Relaxed surfaces of CZr2I2 (R-3m)

Miller indices refer to the conventional cell with roughly a = 3.6 Å, c = 30.7 Å. A slab's termination, or an adsorbate's site, needn't be the most stable one. Unless it was free, the lattice is the bulk crystal's, which may come from another functional.

A (0001) slab (2 C, 4 I and 4 Zr atoms), relaxed in r2SCAN+D4:
10
Lattice="3.6295 0 0 -1.8148 3.1433 0 0 0 31.7793" pbc="T T F"
I 0 0 7.492
Zr 1.815 1.048 9.611
C 0 2.096 10.756
Zr 0 0 11.901
I 1.815 1.048 14.02
I 0 2.096 17.759
Zr 0 0 19.879
C 1.815 1.048 21.024
Zr 0 2.096 22.168
I 0 0 24.288
